Relaxed surfaces of Ir3Mn2Ru (P4/mmm)

Miller indices refer to the conventional cell with roughly a = 2.7 Å, c = 11.1 Å. A slab's termination, or an adsorbate's site, needn't be the most stable one. Unless it was free, the lattice is the bulk crystal's, which may come from another functional.

A (103) slab (24 Ir, 16 Mn and 8 Ru atoms), relaxed in r2SCAN:
48
Lattice="5.443 0 0 0 13.7917 0 0 0 21.0345" pbc="T T F"
Mn 1.361 12.874 7.127
Mn 4.082 12.874 7.127
Mn 1.361 8.262 7.189
Mn 4.082 8.262 7.189
Ir 0 1.413 7.275
Ir 2.722 1.413 7.275
Ru 1.361 3.669 7.341
Ru 4.082 3.669 7.341
Ir 0 5.954 7.322
Ir 2.722 5.954 7.322
Ir 0 10.567 7.255
Ir 2.722 10.567 7.255
Ru 1.361 2.03 9.408
Ru 4.082 2.03 9.408
Mn 1.361 6.687 9.429
Mn 4.082 6.687 9.429
Ir 0 8.962 9.428
Ir 2.722 8.962 9.428
Mn 1.361 11.236 9.355
Mn 4.082 11.236 9.355
Ir 0 13.546 9.439
Ir 2.722 13.546 9.439
Ir 0 4.374 9.465
Ir 2.722 4.374 9.465
Ru 1.361 0.484 11.626
Ru 4.082 0.484 11.626
Ir 0 2.76 11.595
Ir 2.722 2.76 11.595
Ir 0 7.344 11.606
Ir 2.722 7.344 11.606
Mn 1.361 9.618 11.606
Mn 4.082 9.618 11.606
Ir 0 11.931 11.569
Ir 2.722 11.931 11.569
Mn 1.361 5.069 11.679
Mn 4.082 5.069 11.679
Ir 0 10.351 13.712
Ir 2.722 10.351 13.712
Ru 1.361 12.636 13.694
Ru 4.082 12.636 13.694
Ir 0 1.101 13.76
Ir 2.722 1.101 13.76
Ir 0 5.739 13.779
Ir 2.722 5.739 13.779
Mn 1.361 8.043 13.846
Mn 4.082 8.043 13.846
Mn 1.361 3.431 13.907
Mn 4.082 3.431 13.907

A (103) slab with N added as an adsorbate (48 Ir, 32 Mn, 1 N and 16 Ru atoms), relaxed in r2SCAN with the first 48 atoms held:
97
Lattice="10.8861 0 0 0 13.7917 0 0 0 21.0345" pbc="T T F"
Mn 1.361 8.262 5.939
Mn 4.082 8.262 5.939
Mn 6.804 8.262 5.939
Mn 9.525 8.262 5.939
Mn 1.361 12.874 5.877
Mn 4.082 12.874 5.877
Mn 6.804 12.874 5.877
Mn 9.525 12.874 5.877
Ir 0 1.413 6.025
Ir 2.722 1.413 6.025
Ir 5.443 1.413 6.025
Ir 8.165 1.413 6.025
Ir 0 10.567 6.005
Ir 2.722 10.567 6.005
Ir 5.443 10.567 6.005
Ir 8.165 10.567 6.005
Ru 1.361 3.669 6.091
Ru 4.082 3.669 6.091
Ru 6.804 3.669 6.091
Ru 9.525 3.669 6.091
Ir 0 5.954 6.072
Ir 2.722 5.954 6.072
Ir 5.443 5.954 6.072
Ir 8.165 5.954 6.072
Mn 1.361 11.236 8.105
Mn 4.082 11.236 8.105
Mn 6.804 11.236 8.105
Mn 9.525 11.236 8.105
Ru 1.361 2.03 8.158
Ru 4.082 2.03 8.158
Ru 6.804 2.03 8.158
Ru 9.525 2.03 8.158
Ir 0 4.374 8.215
Ir 2.722 4.374 8.215
Ir 5.443 4.374 8.215
Ir 8.165 4.374 8.215
Mn 1.361 6.687 8.179
Mn 4.082 6.687 8.179
Mn 6.804 6.687 8.179
Mn 9.525 6.687 8.179
Ir 0 8.962 8.178
Ir 2.722 8.962 8.178
Ir 5.443 8.962 8.178
Ir 8.165 8.962 8.178
Ir 0 13.546 8.189
Ir 2.722 13.546 8.189
Ir 5.443 13.546 8.189
Ir 8.165 13.546 8.189
Ir 0 2.756 10.331
Ir 5.443 2.76 10.344
Ir 0 11.934 10.32
Ir 2.718 11.931 10.323
Ir 5.443 11.926 10.318
Ir 8.168 11.931 10.323
Ru 1.356 0.483 10.391
Ru 4.076 0.483 10.365
Ru 6.81 0.483 10.365
Ru 9.53 0.483 10.391
Ir 2.712 2.767 10.371
Ir 8.174 2.767 10.371
Mn 1.363 5.069 10.423
Mn 4.085 5.069 10.426
Mn 6.801 5.069 10.426
Mn 9.523 5.069 10.423
Ir 0 7.347 10.357
Ir 2.723 7.348 10.356
Ir 5.443 7.346 10.359
Ir 8.163 7.348 10.356
Mn 1.358 9.619 10.355
Mn 4.083 9.617 10.352
Mn 6.803 9.617 10.352
Mn 9.528 9.619 10.355
Ru 1.37 12.636 12.441
Ru 4.093 12.621 12.442
Ru 6.793 12.621 12.442
Ru 9.516 12.636 12.441
Ir 2.773 1.097 12.504
Ir 5.443 1.101 12.503
Ir 8.113 1.097 12.504
Ir 2.729 5.745 12.52
Ir 5.443 5.741 12.528
Ir 8.158 5.745 12.52
Ir 0 5.773 12.507
Ir 2.722 10.343 12.456
Ir 5.443 10.336 12.455
Ir 8.164 10.343 12.456
Ir 0 10.36 12.463
Ir 0 1.098 12.561
Mn 4.083 8.045 12.6
Mn 6.803 8.045 12.6
Mn 1.364 8.052 12.596
Mn 9.522 8.052 12.596
Mn 4.088 3.436 12.659
Mn 6.798 3.436 12.659
Mn 1.396 3.466 12.663
Mn 9.49 3.466 12.663
N 0.001 2.662 13.623

A (103) slab with N added as an adsorbate (48 Ir, 32 Mn, 1 N and 16 Ru atoms), relaxed in r2SCAN with the first 48 atoms held:
97
Lattice="10.8861 0 0 0 13.7917 0 0 0 21.0345" pbc="T T F"
Mn 1.361 8.262 5.939
Mn 4.082 8.262 5.939
Mn 6.804 8.262 5.939
Mn 9.525 8.262 5.939
Mn 1.361 12.874 5.877
Mn 4.082 12.874 5.877
Mn 6.804 12.874 5.877
Mn 9.525 12.874 5.877
Ir 0 1.413 6.025
Ir 2.722 1.413 6.025
Ir 5.443 1.413 6.025
Ir 8.165 1.413 6.025
Ir 0 10.567 6.005
Ir 2.722 10.567 6.005
Ir 5.443 10.567 6.005
Ir 8.165 10.567 6.005
Ru 1.361 3.669 6.091
Ru 4.082 3.669 6.091
Ru 6.804 3.669 6.091
Ru 9.525 3.669 6.091
Ir 0 5.954 6.072
Ir 2.722 5.954 6.072
Ir 5.443 5.954 6.072
Ir 8.165 5.954 6.072
Mn 1.361 11.236 8.105
Mn 4.082 11.236 8.105
Mn 6.804 11.236 8.105
Mn 9.525 11.236 8.105
Ru 1.361 2.03 8.158
Ru 4.082 2.03 8.158
Ru 6.804 2.03 8.158
Ru 9.525 2.03 8.158
Ir 0 4.374 8.215
Ir 2.722 4.374 8.215
Ir 5.443 4.374 8.215
Ir 8.165 4.374 8.215
Mn 1.361 6.687 8.179
Mn 4.082 6.687 8.179
Mn 6.804 6.687 8.179
Mn 9.525 6.687 8.179
Ir 0 8.962 8.178
Ir 2.722 8.962 8.178
Ir 5.443 8.962 8.178
Ir 8.165 8.962 8.178
Ir 0 13.546 8.189
Ir 2.722 13.546 8.189
Ir 5.443 13.546 8.189
Ir 8.165 13.546 8.189
Ir 0 2.748 10.343
Ir 5.443 2.755 10.345
Ir 0 11.926 10.32
Ir 2.723 11.922 10.318
Ir 5.443 11.932 10.32
Ir 8.163 11.922 10.318
Ru 1.36 0.477 10.371
Ru 4.084 0.479 10.372
Ru 6.802 0.479 10.372
Ru 9.526 0.477 10.371
Ir 2.712 2.767 10.365
Ir 8.174 2.767 10.365
Mn 1.352 5.076 10.444
Mn 4.085 5.062 10.418
Mn 6.802 5.062 10.418
Mn 9.534 5.076 10.444
Ir 0 7.349 10.364
Ir 2.725 7.345 10.352
Ir 5.443 7.344 10.356
Ir 8.161 7.345 10.352
Mn 1.361 9.614 10.356
Mn 4.083 9.618 10.355
Mn 6.803 9.618 10.355
Mn 9.525 9.614 10.356
Ru 1.366 12.624 12.439
Ru 4.078 12.633 12.442
Ru 6.808 12.633 12.442
Ru 9.521 12.624 12.439
Ir 0 1.074 12.503
Ir 2.719 1.088 12.509
Ir 5.443 1.097 12.507
Ir 8.167 1.088 12.509
Ir 2.771 5.749 12.509
Ir 5.443 5.73 12.517
Ir 8.115 5.749 12.509
Ir 0 10.335 12.456
Ir 2.721 10.341 12.459
Ir 5.443 10.342 12.458
Ir 8.165 10.341 12.459
Ir 0 5.73 12.61
Mn 1.356 8.026 12.582
Mn 4.084 8.046 12.599
Mn 6.802 8.046 12.599
Mn 9.53 8.026 12.582
Mn 1.391 3.38 12.708
Mn 4.086 3.421 12.653
Mn 6.8 3.421 12.653
Mn 9.495 3.38 12.708
N 0.001 4.156 13.682

A (103) slab with O added as an adsorbate (48 Ir, 32 Mn, 1 O and 16 Ru atoms), relaxed in r2SCAN with the first 48 atoms held:
97
Lattice="10.8861 0 0 0 13.7917 0 0 0 21.0345" pbc="T T F"
Mn 1.361 8.262 5.939
Mn 4.082 8.262 5.939
Mn 6.804 8.262 5.939
Mn 9.525 8.262 5.939
Mn 1.361 12.874 5.877
Mn 4.082 12.874 5.877
Mn 6.804 12.874 5.877
Mn 9.525 12.874 5.877
Ir 0 1.413 6.025
Ir 2.722 1.413 6.025
Ir 5.443 1.413 6.025
Ir 8.165 1.413 6.025
Ir 0 10.567 6.005
Ir 2.722 10.567 6.005
Ir 5.443 10.567 6.005
Ir 8.165 10.567 6.005
Ru 1.361 3.669 6.091
Ru 4.082 3.669 6.091
Ru 6.804 3.669 6.091
Ru 9.525 3.669 6.091
Ir 0 5.954 6.072
Ir 2.722 5.954 6.072
Ir 5.443 5.954 6.072
Ir 8.165 5.954 6.072
Mn 1.361 11.236 8.105
Mn 4.082 11.236 8.105
Mn 6.804 11.236 8.105
Mn 9.525 11.236 8.105
Ru 1.361 2.03 8.158
Ru 4.082 2.03 8.158
Ru 6.804 2.03 8.158
Ru 9.525 2.03 8.158
Ir 0 4.374 8.215
Ir 2.722 4.374 8.215
Ir 5.443 4.374 8.215
Ir 8.165 4.374 8.215
Mn 1.361 6.687 8.179
Mn 4.082 6.687 8.179
Mn 6.804 6.687 8.179
Mn 9.525 6.687 8.179
Ir 0 8.962 8.178
Ir 2.722 8.962 8.178
Ir 5.443 8.962 8.178
Ir 8.165 8.962 8.178
Ir 0 13.546 8.189
Ir 2.722 13.546 8.189
Ir 5.443 13.546 8.189
Ir 8.165 13.546 8.189
Ir 2.722 2.744 10.339
Ir 8.165 2.755 10.344
Ir 2.722 11.924 10.319
Ir 5.445 11.922 10.317
Ir 8.165 11.931 10.321
Ir 10.884 11.922 10.317
Ru 1.361 0.476 10.37
Ru 4.082 0.476 10.37
Ru 6.803 0.482 10.371
Ru 9.526 0.482 10.371
Ir 0.014 2.769 10.375
Ir 5.429 2.769 10.375
Mn 1.368 5.076 10.436
Mn 4.075 5.076 10.436
Mn 6.807 5.061 10.421
Mn 9.523 5.061 10.421
Ir 2.722 7.343 10.366
Ir 5.447 7.344 10.353
Ir 8.165 7.343 10.357
Ir 10.882 7.344 10.353
Mn 1.362 9.611 10.354
Mn 4.081 9.611 10.354
Mn 6.805 9.617 10.355
Mn 9.524 9.617 10.355
Ru 1.357 12.622 12.438
Ru 4.086 12.622 12.438
Ru 6.799 12.629 12.441
Ru 9.53 12.629 12.441
Ir 0 1.084 12.51
Ir 2.722 1.075 12.496
Ir 5.443 1.084 12.51
Ir 8.165 1.097 12.507
Ir 8.165 5.733 12.522
Ir 5.488 5.75 12.512
Ir 10.841 5.75 12.512
Ir 0.002 10.339 12.457
Ir 2.722 10.336 12.456
Ir 5.441 10.339 12.457
Ir 8.165 10.344 12.458
Ir 2.722 5.762 12.572
Mn 1.367 8.02 12.58
Mn 4.076 8.02 12.58
Mn 6.805 8.047 12.601
Mn 9.524 8.047 12.601
Mn 1.343 3.405 12.698
Mn 4.1 3.405 12.698
Mn 6.808 3.42 12.657
Mn 9.522 3.42 12.657
O 2.722 4.108 13.78

A (103) slab with O added as an adsorbate (48 Ir, 32 Mn, 1 O and 16 Ru atoms), relaxed in r2SCAN with the first 48 atoms held:
97
Lattice="10.8861 0 0 0 13.7917 0 0 0 21.0345" pbc="T T F"
Mn 1.361 8.262 5.939
Mn 4.082 8.262 5.939
Mn 6.804 8.262 5.939
Mn 9.525 8.262 5.939
Mn 1.361 12.874 5.877
Mn 4.082 12.874 5.877
Mn 6.804 12.874 5.877
Mn 9.525 12.874 5.877
Ir 0 1.413 6.025
Ir 2.722 1.413 6.025
Ir 5.443 1.413 6.025
Ir 8.165 1.413 6.025
Ir 0 10.567 6.005
Ir 2.722 10.567 6.005
Ir 5.443 10.567 6.005
Ir 8.165 10.567 6.005
Ru 1.361 3.669 6.091
Ru 4.082 3.669 6.091
Ru 6.804 3.669 6.091
Ru 9.525 3.669 6.091
Ir 0 5.954 6.072
Ir 2.722 5.954 6.072
Ir 5.443 5.954 6.072
Ir 8.165 5.954 6.072
Mn 1.361 11.236 8.105
Mn 4.082 11.236 8.105
Mn 6.804 11.236 8.105
Mn 9.525 11.236 8.105
Ru 1.361 2.03 8.158
Ru 4.082 2.03 8.158
Ru 6.804 2.03 8.158
Ru 9.525 2.03 8.158
Ir 0 4.374 8.215
Ir 2.722 4.374 8.215
Ir 5.443 4.374 8.215
Ir 8.165 4.374 8.215
Mn 1.361 6.687 8.179
Mn 4.082 6.687 8.179
Mn 6.804 6.687 8.179
Mn 9.525 6.687 8.179
Ir 0 8.962 8.178
Ir 2.722 8.962 8.178
Ir 5.443 8.962 8.178
Ir 8.165 8.962 8.178
Ir 0 13.546 8.189
Ir 2.722 13.546 8.189
Ir 5.443 13.546 8.189
Ir 8.165 13.546 8.189
Ir 2.722 2.748 10.331
Ir 8.165 2.76 10.347
Ir 0 11.928 10.315
Ir 2.722 11.928 10.318
Ir 5.443 11.928 10.315
Ir 8.165 11.926 10.317
Ru 1.365 0.478 10.385
Ru 4.078 0.478 10.385
Ru 6.799 0.482 10.364
Ru 9.53 0.482 10.364
Ir 0.012 2.768 10.375
Ir 5.431 2.768 10.375
Mn 1.361 5.064 10.423
Mn 4.082 5.064 10.423
Mn 6.806 5.067 10.426
Mn 9.524 5.067 10.426
Ir 2.722 7.346 10.356
Ir 5.446 7.344 10.355
Ir 8.165 7.344 10.36
Ir 10.883 7.344 10.355
Mn 1.36 9.617 10.355
Mn 4.083 9.617 10.355
Mn 6.803 9.616 10.354
Mn 9.526 9.616 10.354
Ru 1.374 12.64 12.436
Ru 4.069 12.64 12.436
Ru 6.819 12.619 12.44
Ru 9.51 12.619 12.44
Ir 5.484 1.085 12.503
Ir 8.165 1.095 12.505
Ir 10.845 1.085 12.503
Ir 5.448 5.74 12.519
Ir 8.165 5.738 12.527
Ir 10.881 5.74 12.519
Ir 2.722 5.776 12.506
Ir 5.444 10.345 12.459
Ir 8.165 10.336 12.455
Ir 10.885 10.345 12.459
Ir 2.722 10.351 12.458
Ir 2.722 1.087 12.559
Mn 6.803 8.041 12.599
Mn 9.526 8.041 12.599
Mn 1.355 8.052 12.596
Mn 4.088 8.052 12.596
Mn 1.337 3.447 12.68
Mn 4.106 3.447 12.68
Mn 6.808 3.43 12.658
Mn 9.521 3.43 12.658
O 2.721 2.712 13.756

A (103) slab (48 Ir, 32 Mn and 16 Ru atoms), relaxed in r2SCAN with the first 48 atoms held:
96
Lattice="10.8861 0 0 0 13.7917 0 0 0 21.0345" pbc="T T F"
Mn 1.361 8.262 5.939
Mn 4.082 8.262 5.939
Mn 6.804 8.262 5.939
Mn 9.525 8.262 5.939
Mn 1.361 12.874 5.877
Mn 4.082 12.874 5.877
Mn 6.804 12.874 5.877
Mn 9.525 12.874 5.877
Ir 0 1.413 6.025
Ir 2.722 1.413 6.025
Ir 5.443 1.413 6.025
Ir 8.165 1.413 6.025
Ir 0 10.567 6.005
Ir 2.722 10.567 6.005
Ir 5.443 10.567 6.005
Ir 8.165 10.567 6.005
Ru 1.361 3.669 6.091
Ru 4.082 3.669 6.091
Ru 6.804 3.669 6.091
Ru 9.525 3.669 6.091
Ir 0 5.954 6.072
Ir 2.722 5.954 6.072
Ir 5.443 5.954 6.072
Ir 8.165 5.954 6.072
Mn 1.361 11.236 8.105
Mn 4.082 11.236 8.105
Mn 6.804 11.236 8.105
Mn 9.525 11.236 8.105
Ru 1.361 2.03 8.158
Ru 4.082 2.03 8.158
Ru 6.804 2.03 8.158
Ru 9.525 2.03 8.158
Ir 0 4.374 8.215
Ir 2.722 4.374 8.215
Ir 5.443 4.374 8.215
Ir 8.165 4.374 8.215
Mn 1.361 6.687 8.179
Mn 4.082 6.687 8.179
Mn 6.804 6.687 8.179
Mn 9.525 6.687 8.179
Ir 0 8.962 8.178
Ir 2.722 8.962 8.178
Ir 5.443 8.962 8.178
Ir 8.165 8.962 8.178
Ir 0 13.546 8.189
Ir 2.722 13.546 8.189
Ir 5.443 13.546 8.189
Ir 8.165 13.546 8.189
Ir 0.001 2.755 10.346
Ir 2.722 2.754 10.346
Ir 5.442 2.755 10.346
Ir 8.165 2.754 10.345
Ir -0.001 11.926 10.32
Ir 2.722 11.925 10.32
Ir 5.444 11.926 10.32
Ir 8.165 11.928 10.32
Ru 1.36 0.478 10.375
Ru 4.083 0.478 10.375
Ru 6.805 0.48 10.376
Ru 9.524 0.48 10.376
Mn 1.361 5.062 10.43
Mn 4.082 5.062 10.43
Mn 6.804 5.062 10.429
Mn 9.525 5.062 10.429
Ir 0 7.339 10.358
Ir 2.722 7.338 10.359
Ir 5.443 7.339 10.358
Ir 8.165 7.34 10.359
Mn 1.361 9.614 10.357
Mn 4.082 9.614 10.357
Mn 6.804 9.615 10.358
Mn 9.525 9.615 10.358
Ru 1.359 12.633 12.444
Ru 4.084 12.633 12.444
Ru 6.802 12.633 12.443
Ru 9.528 12.633 12.443
Ir 0 1.097 12.509
Ir 2.722 1.096 12.506
Ir 5.443 1.097 12.509
Ir 8.165 1.097 12.509
Ir 0 5.736 12.528
Ir 2.722 5.736 12.532
Ir 5.443 5.736 12.528
Ir 8.165 5.736 12.528
Ir 0 10.346 12.462
Ir 2.722 10.346 12.463
Ir 5.443 10.346 12.462
Ir 8.165 10.347 12.462
Mn 1.361 8.042 12.597
Mn 4.082 8.042 12.597
Mn 6.804 8.043 12.596
Mn 9.526 8.043 12.596
Mn 1.362 3.428 12.657
Mn 4.082 3.428 12.657
Mn 6.804 3.427 12.66
Mn 9.525 3.427 12.66
